Relaxed point defects in KLiCdO2 (C2/m)

Each is one defect in a periodic cell, named by the atoms that it adds and removes. Nearby atoms may have rearranged, and its site needn't be the most stable one. Unless it was free, the lattice is the bulk crystal's, which may come from another functional.

One O vacancy (Cd16K16Li16O31, charge +2), loosely relaxed in r2SCAN:
79
Lattice="4.5514 -6.9378 -7.3025 -4.5514 -6.9378 7.3025 -11.5839 0 0.0653" pbc="T T T"
K -5.999 -6.937 -6.197
Cd 2.456 -6.94 -5.094
Cd -3.433 -9.041 -4.935
Cd -3.431 -4.84 -4.937
O 0.501 -6.939 -4.122
Li -7.241 -8.673 -4.026
O -5.246 -8.629 -4.043
O -5.243 -5.25 -4.046
Li -7.24 -5.204 -4.028
Li -1.347 -6.94 -3.78
O -1.88 -8.67 -3.272
O -1.878 -5.208 -3.275
O -7.59 -10.408 -3.153
Li -5.645 -10.397 -3.182
Li 0.179 -8.69 -3.236
O -7.622 -6.938 -3.165
Li -5.663 -6.938 -3.175
Li 0.178 -5.187 -3.237
O -7.59 -3.469 -3.153
Li -5.644 -3.481 -3.183
Cd -9.545 -6.937 -2.155
Cd -9.524 -10.397 -2.139
Cd -3.724 -8.64 -2.102
Cd -3.723 -5.235 -2.102
Cd -9.523 -3.479 -2.139
O -4.637 -10.402 -1.295
O -10.502 -8.665 -1.273
O -10.504 -5.21 -1.272
O -4.641 -3.472 -1.294
O -10.42 -12.137 -1.197
O -4.682 -6.937 -1.241
O -10.419 -1.739 -1.195
K -6.884 -12.032 -1.063
K -6.885 -1.844 -1.062
K -1.159 -10.428 -1.036
K -6.912 -8.65 -0.989
K -6.912 -5.23 -0.991
K -1.161 -3.45 -1.037
K -1.105 -6.94 -0.919
K -4.53 -12.03 1.013
K -10.566 -10.363 1.027
K -10.564 -3.512 1.028
K -4.529 -1.847 1.013
K -4.64 -8.635 1.063
K -10.434 -6.938 1.077
K -4.636 -5.242 1.064
O -1.198 -12.132 1.294
O -6.847 -10.444 1.291
O -1.117 -8.655 1.302
O -6.888 -6.937 1.294
O -1.116 -5.222 1.3
O -6.842 -3.439 1.29
O -1.197 -1.748 1.294
Cd -2.044 -10.366 2.232
Cd -7.81 -8.634 2.234
Cd -7.81 -5.244 2.233
Cd -2.044 -3.513 2.232
Cd -2.048 -6.939 2.253
O -3.971 -10.392 3.238
O -9.734 -8.7 3.233
O -9.734 -5.178 3.232
O -3.973 -3.486 3.238
Li -5.866 -10.377 3.255
Li -11.725 -8.667 3.265
Li -5.906 -6.938 3.276
O -3.967 -6.939 3.261
Li -11.725 -5.209 3.264
Li -5.867 -3.5 3.255
O -6.37 -8.674 4.093
Li -4.359 -8.658 4.11
Li -10.198 -6.939 4.106
O -6.37 -5.202 4.093
Li -4.359 -5.219 4.11
O -12.123 -6.938 4.162
Cd -8.295 -8.634 5.12
Cd -8.296 -5.24 5.119
Cd -14.046 -6.938 5.192
O -9.295 -6.937 6.092
K -5.651 -6.94 6.294

One Cd vacancy (Cd15K16Li16O32, charge -2), loosely relaxed in r2SCAN:
79
Lattice="4.5514 -6.9378 -7.3025 -4.5514 -6.9378 7.3025 -11.5839 0 0.0653" pbc="T T T"
K -5.971 -6.937 -6.186
O -2.414 -6.939 -6.041
Cd -3.265 -8.678 -5.076
Cd -3.265 -5.199 -5.076
Cd 2.487 -6.937 -4.634
O 0.42 -6.939 -4.192
O -5.172 -8.718 -4.07
O -5.172 -5.161 -4.069
Li -7.145 -8.656 -4.042
Li -1.415 -6.938 -4.04
Li -7.144 -5.22 -4.041
O -7.596 -10.436 -3.151
Li -5.645 -10.414 -3.182
O -1.839 -8.667 -3.18
O -7.402 -6.939 -3.225
Li -5.576 -6.939 -3.242
O -1.838 -5.208 -3.18
Li -5.644 -3.463 -3.181
O -7.595 -3.44 -3.152
Li 0.297 -8.534 -3.107
Li 0.299 -5.342 -3.107
Cd -3.75 -8.662 -2.17
Cd -3.75 -5.213 -2.171
Cd -9.541 -10.369 -2.131
Cd -9.539 -3.503 -2.132
O -4.661 -10.411 -1.271
O -4.69 -6.937 -1.258
O -4.659 -3.464 -1.27
O -10.477 -12.163 -1.248
O -10.514 -8.781 -1.182
O -10.512 -5.104 -1.184
O -10.479 -1.708 -1.247
K -7.136 -8.528 -1.071
K -0.979 -6.942 -1.056
K -7.147 -5.35 -1.073
K -6.882 -12.122 -0.983
K -1.127 -10.395 -1.015
K -1.127 -3.484 -1.016
K -6.882 -1.759 -0.985
K -10.25 -6.937 0.775
K -4.745 -8.69 0.989
K -4.747 -5.186 0.988
K -4.606 -12.179 1.062
K -10.506 -10.406 1.071
K -10.504 -3.469 1.066
K -4.605 -1.695 1.062
O -6.891 -10.41 1.307
O -1.143 -8.684 1.305
O -7.007 -6.938 1.308
O -1.14 -5.194 1.303
O -6.89 -3.467 1.306
O -1.18 -12.19 1.361
O -1.181 -1.688 1.361
Cd -2.056 -10.43 2.225
Cd -7.841 -8.71 2.237
Cd -2.063 -6.939 2.173
Cd -7.841 -5.167 2.238
Cd -2.056 -3.45 2.224
O -3.983 -10.398 3.215
Li -11.739 -8.652 3.239
O -9.762 -8.675 3.246
O -3.992 -6.938 3.181
Li -11.739 -5.224 3.239
O -9.763 -5.202 3.246
O -3.983 -3.479 3.215
Li -5.891 -10.447 3.278
Li -5.941 -6.938 3.267
Li -5.891 -3.428 3.277
O -6.361 -8.674 4.101
Li -4.385 -8.664 4.091
O -12.148 -6.938 4.138
Li -10.193 -6.938 4.052
O -6.361 -5.202 4.101
Li -4.384 -5.211 4.091
Cd -8.283 -8.676 5.109
Cd -8.283 -5.199 5.11
Cd -14.07 -6.936 5.153
O -9.186 -6.937 6.026
K -5.734 -6.937 6.423

One Cd vacancy (Cd15K16Li16O32, charge -1, atomic moments summing to 0.8 μB), relaxed in r2SCAN:
79
Lattice="4.5514 -6.9378 -7.3025 -4.5514 -6.9378 7.3025 -11.5839 0 0.0653" pbc="T T T"
K -5.958 -6.939 -6.177
O -2.411 -6.938 -6.031
Cd -3.267 -8.681 -5.079
Cd -3.268 -5.197 -5.078
Cd 2.487 -6.939 -4.655
O 0.427 -6.936 -4.199
O -5.18 -8.718 -4.07
Li -1.427 -6.937 -4.056
O -5.182 -5.162 -4.069
Li -7.144 -8.671 -4.035
Li -7.144 -5.206 -4.034
O -7.601 -10.428 -3.15
Li -5.635 -10.418 -3.174
O -1.825 -8.669 -3.179
Li 0.259 -8.548 -3.16
O -7.422 -6.94 -3.227
Li -5.571 -6.939 -3.242
Li 0.257 -5.327 -3.159
O -1.826 -5.205 -3.18
Li -5.637 -3.461 -3.173
O -7.602 -3.449 -3.149
Cd -9.53 -10.376 -2.157
Cd -3.749 -8.664 -2.169
Cd -3.75 -5.211 -2.169
Cd -9.531 -3.498 -2.159
O -4.658 -10.412 -1.269
O -4.702 -6.938 -1.274
O -4.656 -3.462 -1.268
O -10.466 -12.132 -1.236
O -10.511 -8.725 -1.211
O -10.507 -5.151 -1.216
O -10.466 -1.744 -1.236
K -7.091 -8.544 -1.06
K -1.038 -6.936 -1.067
K -7.096 -5.336 -1.059
K -6.883 -12.127 -0.978
K -1.139 -10.405 -1.021
K -1.137 -3.473 -1.019
K -6.884 -1.754 -0.978
K -10.316 -6.936 0.892
K -4.614 -12.172 1.048
K -4.735 -8.688 0.993
K -4.735 -5.187 0.992
K -4.613 -1.7 1.048
K -10.481 -10.421 1.088
K -10.482 -3.458 1.083
O -6.903 -10.403 1.306
O -1.111 -8.679 1.285
O -6.989 -6.938 1.307
O -1.111 -5.199 1.285
O -6.903 -3.475 1.305
O -1.163 -12.193 1.37
O -1.163 -1.684 1.368
Cd -2.054 -10.418 2.203
Cd -7.841 -8.699 2.243
Cd -2.057 -6.939 2.176
Cd -7.841 -5.179 2.244
Cd -2.053 -3.459 2.203
O -3.973 -10.408 3.23
O -9.772 -8.672 3.246
O -3.98 -6.939 3.201
O -9.771 -5.206 3.245
O -3.972 -3.468 3.229
Li -5.902 -10.44 3.268
Li -11.74 -8.657 3.255
Li -5.94 -6.938 3.277
Li -11.739 -5.22 3.254
Li -5.901 -3.435 3.268
O -6.357 -8.676 4.108
Li -4.392 -8.668 4.084
O -12.164 -6.938 4.141
Li -10.196 -6.939 4.071
O -6.356 -5.199 4.107
Li -4.391 -5.208 4.084
Cd -8.286 -8.674 5.115
Cd -8.285 -5.201 5.115
Cd -14.085 -6.938 5.161
O -9.191 -6.937 6.03
K -5.745 -6.937 6.418

One interstitial O atom (Cd16K16Li16O33, charge -2), loosely relaxed in r2SCAN:
81
Lattice="4.5514 -6.9378 -7.3025 -4.5514 -6.9378 7.3025 -11.5839 0 0.0653" pbc="T T T"
K -5.859 -6.965 -6.249
O -2.377 -6.902 -5.913
Cd 2.509 -7.054 -5.086
Cd -3.289 -8.64 -5.015
Cd -3.323 -5.179 -4.905
O -5.353 -5.234 -4.277
O 0.568 -6.943 -4.077
Li -7.249 -5.234 -4.11
Li -7.134 -8.722 -3.953
Li -1.407 -6.927 -4.007
O -5.162 -8.672 -3.948
O -7.718 -3.475 -3.4
Li -5.752 -3.483 -3.434
O -1.794 -8.675 -3.17
Li 0.156 -8.689 -3.217
Li -5.587 -6.834 -3.179
Li 0.169 -5.219 -3.23
Li -5.556 -10.414 -3.076
O -7.597 -6.927 -3.132
O -1.825 -5.212 -3.11
O -7.459 -10.415 -2.985
Cd -9.483 -10.411 -2.319
Cd -9.515 -6.998 -2.153
Cd -9.484 -3.474 -2.216
Cd -3.714 -8.605 -2.108
Cd -3.687 -2.012 -1.853
Cd -3.68 -4.939 -1.848
O -5.289 -3.477 -1.692
O -10.473 -12.107 -1.282
O -10.464 -8.714 -1.277
O -4.632 -6.851 -1.259
O -4.531 -10.412 -1.186
O -10.329 -5.219 -1.233
O -10.324 -1.731 -1.231
K -0.782 -3.469 -1.086
K -1.147 -10.412 -1.048
K -1.114 -6.884 -0.978
K -7.017 -5.235 -1.004
K -7.019 -1.717 -1.001
K -6.894 -12.158 -0.909
K -6.895 -8.667 -0.916
O -3.072 -3.478 -0.147
K -10.462 -10.412 0.955
K -4.654 -12.183 1.071
K -4.661 -8.646 1.07
K -10.408 -6.932 1.057
K -4.792 -5.177 1.069
K -4.789 -1.775 1.07
O -1.326 -12.21 1.168
O -1.32 -8.621 1.166
K -10.372 -3.478 1.185
O -6.882 -10.413 1.415
O -6.931 -6.989 1.384
O -6.988 -3.476 1.379
O -12.436 -5.235 1.525
O -12.435 -1.721 1.525
Cd -2.132 -3.478 1.843
Cd -2.128 -10.414 2.08
Cd -2.041 -6.846 2.217
Cd -7.839 -5.25 2.288
Cd -7.871 -8.711 2.394
O -9.896 -8.656 3.037
O -4.01 -10.412 3.241
Li -11.791 -8.66 3.205
O -3.983 -6.948 3.221
O -3.965 -3.474 3.194
Li -5.956 -10.414 3.282
Li -5.958 -6.961 3.297
Li -5.956 -3.476 3.277
Li -11.688 -5.17 3.351
O -9.713 -5.224 3.355
Li -4.384 -8.667 4.067
Li -10.136 -7.05 4.122
O -6.346 -5.213 4.132
Li -4.394 -5.198 4.089
O -6.38 -8.675 4.191
O -12.145 -6.963 4.173
Cd -14.068 -6.886 5.151
Cd -8.265 -5.282 5.195
O -9.175 -7.038 6.051
K -5.671 -7.006 6.324

One interstitial O atom (Cd16K16Li16O33, charge -1, atomic moments summing to 0.9 μB), loosely relaxed in r2SCAN:
81
Lattice="4.5514 -6.9378 -7.3025 -4.5514 -6.9378 7.3025 -11.5839 0 0.0653" pbc="T T T"
K -5.883 -6.941 -6.207
O -2.389 -6.916 -5.941
Cd 2.506 -7.001 -5.088
Cd -3.302 -8.653 -5.025
Cd -3.303 -5.188 -4.977
O 0.569 -6.942 -4.085
O -5.256 -5.21 -4.099
Li -7.176 -8.724 -3.99
O -5.191 -8.67 -3.977
Li -1.404 -6.931 -4.022
Li -7.198 -5.226 -4.045
O -7.641 -3.476 -3.269
Li -5.697 -3.477 -3.313
O -1.801 -8.675 -3.179
Li 0.152 -8.69 -3.229
Li -5.603 -6.893 -3.154
Li 0.179 -5.224 -3.233
O -7.509 -10.413 -3.063
Li -5.591 -10.414 -3.117
O -7.596 -6.94 -3.145
O -1.812 -5.204 -3.143
Cd -9.497 -10.413 -2.3
Cd -9.52 -7.004 -2.151
Cd -9.482 -3.474 -2.172
Cd -3.719 -8.637 -2.131
Cd -3.695 -5.064 -1.997
O -5.173 -3.477 -1.47
O -10.472 -12.104 -1.273
O -10.47 -8.722 -1.272
O -4.638 -6.886 -1.253
O -4.572 -10.413 -1.207
O -10.342 -5.228 -1.224
O -10.343 -1.723 -1.223
K -0.821 -3.477 -1.091
K -1.13 -10.414 -1.035
K -1.098 -6.915 -0.984
K -7.043 -5.265 -0.972
K -7.045 -1.687 -0.969
K -6.895 -12.14 -0.948
K -6.895 -8.69 -0.947
O -3.184 -3.475 -0.279
K -10.456 -10.415 1.004
K -4.659 -12.162 1.059
K -4.657 -8.662 1.06
K -10.433 -6.948 1.094
K -4.787 -5.213 1.053
K -4.786 -1.735 1.054
O -1.196 -12.179 1.246
O -1.201 -8.649 1.24
K -10.404 -3.475 1.164
O -6.881 -10.414 1.38
O -6.941 -6.975 1.361
O -0.958 -5.221 1.39
O -6.99 -3.476 1.364
O -0.959 -1.73 1.389
Cd -2.175 -3.476 1.875
Cd -2.071 -10.414 2.154
Cd -2.043 -6.889 2.213
Cd -7.855 -8.703 2.326
Cd -7.854 -5.237 2.277
O -3.979 -10.414 3.244
O -9.808 -8.681 3.203
O -3.982 -6.948 3.216
O -3.973 -3.476 3.171
Li -5.938 -10.414 3.263
Li -11.749 -8.663 3.262
Li -5.955 -6.958 3.28
Li -11.727 -5.165 3.312
O -9.743 -5.221 3.326
Li -5.958 -3.476 3.255
Li -4.373 -8.666 4.069
Li -10.154 -6.997 4.148
O -6.352 -5.214 4.123
Li -4.399 -5.2 4.074
O -6.365 -8.685 4.161
O -12.147 -6.95 4.158
Cd -14.072 -6.885 5.152
Cd -8.27 -5.252 5.171
Cd -8.247 -8.827 5.307
O -9.187 -7.004 6.05
K -5.65 -6.977 6.318

One interstitial K atom (Cd16K17Li16O32, charge +1), loosely relaxed in r2SCAN:
81
Lattice="4.5514 -6.9378 -7.3025 -4.5514 -6.9378 7.3025 -11.5839 0 0.0653" pbc="T T T"
K -6.047 -6.711 -6.076
O -2.347 -7.036 -5.917
Cd 2.523 -6.966 -5.058
Cd -3.224 -5.261 -5.051
Cd -3.063 -8.676 -4.603
Li -7.108 -8.675 -4.001
O -5.155 -8.675 -4.028
O 0.636 -6.955 -4.011
O -5.153 -5.204 -4.018
Li -1.263 -6.917 -3.938
Li -7.164 -5.178 -3.938
O -7.534 -10.422 -3.152
O -7.535 -6.925 -3.153
O -1.734 -5.21 -3.182
Li 0.21 -5.203 -3.224
Li -5.53 -3.495 -3.232
Li -5.563 -10.395 -3.146
Li 0.286 -8.675 -3.105
Li -5.564 -6.953 -3.146
O -7.531 -3.455 -3.133
O -1.671 -8.675 -2.91
Cd -3.65 -5.228 -2.165
Cd -9.512 -3.504 -2.244
Cd -9.442 -10.436 -2.106
Cd -9.44 -6.91 -2.104
Cd -3.667 -8.672 -1.926
O -10.547 -1.738 -1.448
K -6.469 -1.735 -1.26
O -10.376 -12.17 -1.179
O -4.63 -10.429 -1.214
O -10.296 -8.674 -1.169
O -4.628 -6.916 -1.216
O -10.376 -5.173 -1.18
O -4.468 -3.467 -1.234
K -0.999 -10.454 -0.952
K -6.913 -8.672 -0.969
K -1.081 -3.452 -1.024
K -6.829 -12.155 -0.947
K -0.998 -6.893 -0.949
K -6.831 -5.197 -0.946
K -8.747 -1.734 0.259
K -4.584 -12.173 1.047
K -4.583 -5.177 1.044
K -10.339 -10.373 1.095
K -4.717 -8.671 1.112
K -10.339 -6.974 1.094
K -4.617 -1.736 1.096
K -10.6 -3.705 1.228
O -1.146 -12.14 1.318
O -6.919 -10.439 1.322
O -0.98 -8.676 1.32
O -6.92 -6.914 1.323
O -1.145 -5.208 1.318
O -1.035 -1.737 1.328
O -6.9 -3.373 1.382
Cd -2.006 -10.371 2.17
Cd -7.799 -8.676 2.232
Cd -2.005 -6.977 2.168
Cd -7.774 -5.152 2.247
Cd -2.028 -3.446 2.241
Li -5.903 -10.435 3.225
O -3.932 -10.44 3.162
Li -5.902 -6.914 3.226
O -3.932 -6.909 3.162
Li -11.679 -8.674 3.263
O -9.702 -8.674 3.313
O -9.705 -5.207 3.286
O -3.917 -3.458 3.291
Li -11.716 -5.232 3.364
Li -5.815 -3.494 3.364
O -6.275 -8.675 4.022
Li -4.357 -8.675 4.02
Li -10.083 -6.916 4.068
O -6.286 -5.201 4.12
Li -4.342 -5.209 4.078
O -12.083 -6.955 4.171
Cd -8.111 -8.674 5.123
Cd -14.064 -6.906 5.06
Cd -8.2 -5.181 5.139
O -9.015 -6.941 6.072
K -5.63 -6.959 6.28

One interstitial Li atom (Cd16K16Li17O32, charge +1), relaxed in r2SCAN:
81
Lattice="4.5514 -6.9378 -7.3025 -4.5514 -6.9378 7.3025 -11.5839 0 0.0653" pbc="T T T"
K -5.913 -6.942 -6.215
O -2.346 -6.893 -5.957
Cd -3.279 -8.636 -5.068
Cd 2.555 -6.875 -5.032
Cd -3.296 -5.196 -5.006
O -5.21 -8.673 -4.073
O 0.578 -6.881 -4.061
Li -7.201 -8.679 -4.039
Li -1.406 -6.902 -3.996
Li -7.165 -5.202 -3.981
O -5.206 -5.17 -3.974
Li 0.126 -8.695 -3.335
Li -5.699 -3.469 -3.272
O -7.605 -10.406 -3.211
Li -5.637 -10.406 -3.215
O -1.822 -8.672 -3.206
Li -5.616 -6.946 -3.166
Li 0.163 -5.186 -3.172
O -7.593 -6.943 -3.123
O -1.838 -5.181 -3.124
O -7.591 -3.469 -3.106
Cd -9.478 -10.405 -2.208
Cd -3.74 -8.69 -2.195
Cd -9.55 -6.954 -2.134
Cd -3.765 -5.136 -2.104
Cd -9.525 -3.467 -2.094
O -10.512 -12.077 -1.356
O -10.511 -8.732 -1.353
O -4.669 -10.405 -1.254
O -4.672 -6.952 -1.318
O -10.428 -5.22 -1.191
O -10.429 -1.716 -1.191
K -6.892 -12.14 -0.976
K -1.134 -10.406 -0.997
K -6.892 -8.673 -0.977
K -1.116 -6.963 -1.011
K -6.949 -5.248 -0.97
K -1.1 -3.469 -0.959
K -6.949 -1.689 -0.971
O -4.54 -3.467 -0.845
K -10.443 -10.407 1.027
K -4.512 -5.75 0.993
Li -5.177 -3.468 0.972
K -4.512 -1.187 0.993
K -4.688 -12.003 1.073
K -4.688 -8.811 1.074
K -10.464 -6.933 1.088
K -10.458 -3.467 1.101
O -1.059 -12.113 1.326
O -1.058 -8.702 1.326
O -6.898 -6.983 1.346
O -1.162 -5.245 1.311
O -6.984 -3.469 1.262
O -1.163 -1.696 1.312
O -6.936 -10.406 1.359
Cd -2.121 -3.469 2.116
Cd -7.83 -5.241 2.233
Cd -2.024 -10.408 2.261
Cd -7.847 -8.681 2.298
Cd -1.997 -7.003 2.271
O -4.195 -3.469 2.764
O -3.974 -6.995 3.24
O -9.762 -5.203 3.23
Li -5.962 -10.406 3.338
O -3.97 -10.407 3.255
Li -11.717 -8.673 3.321
O -9.758 -8.705 3.328
Li -5.957 -6.973 3.306
Li -11.753 -5.196 3.264
Li -6.027 -3.469 3.278
Li -4.423 -5.178 3.967
Li -4.388 -8.689 4.13
Li -10.168 -6.929 4.136
O -6.374 -5.201 4.096
O -6.389 -8.694 4.179
O -12.145 -6.931 4.18
Cd -8.291 -5.182 5.11
Cd -8.316 -8.737 5.196
Cd -14.101 -6.918 5.168
O -9.223 -6.921 5.985
K -5.666 -6.91 6.291

One interstitial Cd atom (Cd17K16Li16O32, charge +2), loosely relaxed in r2SCAN:
81
Lattice="4.5514 -6.9378 -7.3025 -4.5514 -6.9378 7.3025 -11.5839 0 0.0653" pbc="T T T"
K -5.949 -6.944 -6.236
O -2.236 -6.938 -5.961
Cd -3.324 -8.568 -5.065
Cd -3.267 -5.223 -5.063
Cd 2.608 -6.788 -4.97
O -5.24 -8.678 -4.073
Li -1.365 -6.905 -4.058
O 0.596 -6.873 -4.06
Li -7.218 -8.667 -4.038
Li -7.122 -5.171 -3.987
O -5.18 -5.169 -4.013
Li -1.431 -10.406 -3.627
Li -5.663 -10.407 -3.262
Li 0.144 -8.633 -3.326
O -7.638 -10.407 -3.232
O -1.839 -8.66 -3.223
Li -5.618 -6.954 -3.2
O -1.829 -5.177 -3.161
Li 0.181 -5.181 -3.166
Li -5.68 -3.469 -3.238
O -7.584 -6.942 -3.114
O -7.572 -3.469 -3.096
Cd -9.472 -10.405 -2.165
Cd -3.755 -8.709 -2.197
Cd -3.757 -5.164 -2.185
Cd -9.548 -6.954 -2.12
Cd -9.491 -3.469 -2.055
O -10.537 -12.08 -1.381
O -10.536 -8.732 -1.378
O -4.686 -6.954 -1.391
O -4.667 -10.405 -1.235
O -10.451 -5.219 -1.203
O -10.45 -1.718 -1.203
K -6.875 -12.137 -1.003
K -6.878 -8.678 -1.002
K -1.116 -6.962 -1.045
K -6.979 -5.35 -1.022
K -1.091 -3.469 -0.964
K -6.979 -1.588 -1.023
K -1.119 -10.407 -0.87
O -4.599 -3.47 -0.917
K -4.154 -5.92 0.869
K -4.159 -1.021 0.862
O -7.578 -3.47 0.978
K -4.702 -11.967 1.095
K -10.381 -10.408 1.053
K -4.702 -8.85 1.098
K -10.501 -6.931 1.065
K -10.405 -3.469 1.07
Cd -5.487 -3.469 1.099
O -1.016 -12.084 1.327
O -6.977 -10.408 1.29
O -1.014 -8.733 1.328
O -6.788 -6.941 1.342
O -1.279 -5.282 1.288
O -1.278 -1.656 1.289
Cd -2.081 -3.471 2.133
Cd -7.818 -8.656 2.239
Cd -7.876 -5.31 2.235
Cd -2.019 -10.409 2.3
Cd -1.948 -7.088 2.326
O -4.226 -3.468 2.836
Li -5.918 -6.972 3.244
O -3.956 -7.005 3.244
O -9.793 -5.199 3.229
O -3.967 -10.408 3.262
Li -11.675 -8.706 3.314
O -9.731 -8.708 3.291
Li -11.771 -5.209 3.263
Li -5.948 -10.407 3.354
Li -4.407 -5.243 3.976
O -6.38 -8.699 4.142
Li -4.371 -8.697 4.136
Li -10.17 -6.921 4.103
O -6.391 -5.215 4.078
O -12.136 -6.933 4.188
Cd -8.309 -8.71 5.121
Cd -8.307 -5.165 5.106
Cd -14.101 -6.92 5.183
O -9.237 -6.92 5.913
K -5.668 -6.912 6.255

One interstitial Cd atom (Cd17K16Li16O32, charge +1, atomic moments summing to 0.7 μB), loosely relaxed in r2SCAN:
81
Lattice="4.5514 -6.9378 -7.3025 -4.5514 -6.9378 7.3025 -11.5839 0 0.0653" pbc="T T T"
K -5.934 -6.958 -6.241
O -2.252 -6.938 -5.956
Cd -3.283 -8.647 -5.09
Cd -3.271 -5.233 -5.065
Cd 2.608 -6.809 -4.975
O -5.224 -8.672 -4.079
Li -1.371 -6.915 -4.056
O 0.601 -6.871 -4.06
Li -7.201 -8.674 -4.034
Li -7.13 -5.176 -3.998
O -5.193 -5.171 -4.034
Li -1.38 -10.406 -3.579
Li -5.653 -10.408 -3.264
Li 0.157 -8.62 -3.296
Li -5.691 -3.47 -3.28
O -7.623 -10.407 -3.22
O -1.823 -8.66 -3.19
Li -5.608 -6.952 -3.208
O -1.83 -5.185 -3.171
Li 0.172 -5.179 -3.172
O -7.579 -6.94 -3.116
O -7.581 -3.469 -3.106
Cd -9.519 -10.405 -2.211
Cd -3.759 -8.705 -2.208
Cd -3.766 -5.138 -2.187
Cd -9.545 -6.946 -2.116
Cd -9.479 -3.473 -2.022
O -4.685 -6.946 -1.401
O -10.508 -12.099 -1.329
O -10.511 -8.715 -1.328
O -4.671 -10.407 -1.235
O -10.48 -5.22 -1.22
O -10.475 -1.719 -1.221
K -6.894 -12.128 -1.009
K -6.892 -8.687 -1.009
K -1.121 -6.952 -1.035
K -6.95 -5.338 -1.028
K -1.103 -3.469 -0.974
K -6.952 -1.601 -1.031
K -1.12 -10.407 -0.868
O -4.581 -3.47 -0.918
O -7.724 -3.468 0.831
K -4.164 -5.899 0.853
K -4.173 -1.048 0.852
K -10.365 -10.408 1.032
K -4.709 -11.975 1.089
K -4.707 -8.84 1.09
K -10.488 -6.917 1.062
K -10.458 -3.468 1.081
Cd -5.546 -3.463 1.161
O -1.032 -12.085 1.331
O -6.978 -10.407 1.3
O -1.031 -8.731 1.332
O -6.802 -6.939 1.349
O -1.246 -5.272 1.295
O -1.244 -1.666 1.294
Cd -2.094 -3.467 2.134
Cd -7.823 -8.643 2.236
Cd -7.835 -5.229 2.212
Cd -2.028 -10.408 2.308
Cd -1.945 -7.068 2.324
O -4.142 -3.467 2.995
Li -5.922 -6.961 3.248
O -3.95 -7.006 3.241
O -9.776 -5.205 3.222
Li -5.957 -10.407 3.342
O -3.972 -10.408 3.259
Li -11.681 -8.7 3.304
O -9.744 -8.708 3.27
Li -11.754 -5.202 3.268
Li -4.393 -5.255 4.007
O -6.381 -8.689 4.133
Li -4.378 -8.698 4.13
Li -10.159 -6.925 4.094
O -6.374 -5.214 4.113
O -12.131 -6.935 4.186
Cd -8.317 -8.74 5.117
Cd -8.311 -5.17 5.093
Cd -14.096 -6.93 5.185
O -9.236 -6.93 5.9
K -5.67 -6.922 6.265

O in place of one K atom (Cd16K15Li16O33, charge -1), relaxed in r2SCAN:
80
Lattice="4.5514 -6.9378 -7.3025 -4.5514 -6.9378 7.3025 -11.5839 0 0.0653" pbc="T T T"
O -2.264 -6.978 -5.94
Cd -3.453 -5.33 -5.205
Cd -3.356 -8.635 -5.083
Cd 2.492 -6.939 -5.079
Li -7.188 -8.686 -4.081
O 0.558 -6.958 -4.054
Li -1.432 -6.938 -4.065
Li -7.19 -5.21 -4.086
O -5.223 -8.723 -3.986
O -5.233 -5.176 -3.987
Li -5.678 -6.947 -3.41
O -7.588 -10.433 -3.157
Li -5.603 -10.447 -3.165
O -1.845 -8.679 -3.189
Li 0.08 -8.656 -3.201
O -1.834 -5.243 -3.195
Li 0.091 -5.236 -3.225
O -7.595 -3.467 -3.152
Li -5.617 -3.453 -3.174
O -7.622 -6.958 -3.143
Cd -9.479 -10.208 -2.204
Cd -3.756 -8.65 -2.157
Cd -3.745 -5.217 -2.201
Cd -9.512 -3.609 -2.171
Cd -9.549 -6.937 -2.14
O -10.605 -11.877 -1.31
O -10.511 -1.907 -1.323
O -4.602 -10.434 -1.235
O -10.529 -8.641 -1.206
O -10.5 -5.247 -1.191
O -4.623 -3.462 -1.242
O -4.573 -6.933 -1.126
K -6.923 -12.163 -0.984
K -1.232 -10.362 -0.977
K -6.837 -8.665 -1.002
K -1.17 -6.929 -0.993
K -6.852 -5.245 -1.024
K -1.161 -3.495 -1.021
K -6.853 -1.784 -0.946
O -9.593 -12.619 -0.449
K -4.689 -12.161 1.046
K -10.494 -10.529 1.068
K -4.719 -8.686 1.114
K -10.474 -6.953 1.085
K -4.721 -5.218 1.074
K -10.478 -3.349 1.059
K -4.638 -1.736 1.069
O -1.235 -12.089 1.346
O -6.977 -10.473 1.332
O -1.155 -8.656 1.303
O -6.966 -6.962 1.294
O -1.12 -5.238 1.295
O -6.965 -3.466 1.33
O -1.238 -1.801 1.345
Cd -2.114 -10.35 2.234
Cd -7.875 -8.714 2.222
Cd -2.08 -6.935 2.235
Cd -7.865 -5.221 2.235
Cd -2.103 -3.56 2.203
Li -6.033 -10.493 3.216
O -4.033 -10.458 3.214
O -4.006 -3.468 3.24
Li -11.717 -8.682 3.263
O -9.772 -8.676 3.27
O -3.957 -6.954 3.325
Li -11.715 -5.219 3.269
O -9.766 -5.222 3.276
Li -5.988 -3.463 3.253
Li -5.952 -6.964 3.398
Li -4.44 -8.752 4.131
O -6.381 -8.727 4.072
O -12.142 -6.951 4.118
Li -10.185 -6.954 4.13
O -6.364 -5.2 4.096
Li -4.401 -5.214 4.089
Cd -8.237 -8.646 5.158
Cd -13.992 -7.175 5.204
Cd -8.241 -5.262 5.165
O -9.269 -6.955 6.03
K -5.095 -6.932 6.788
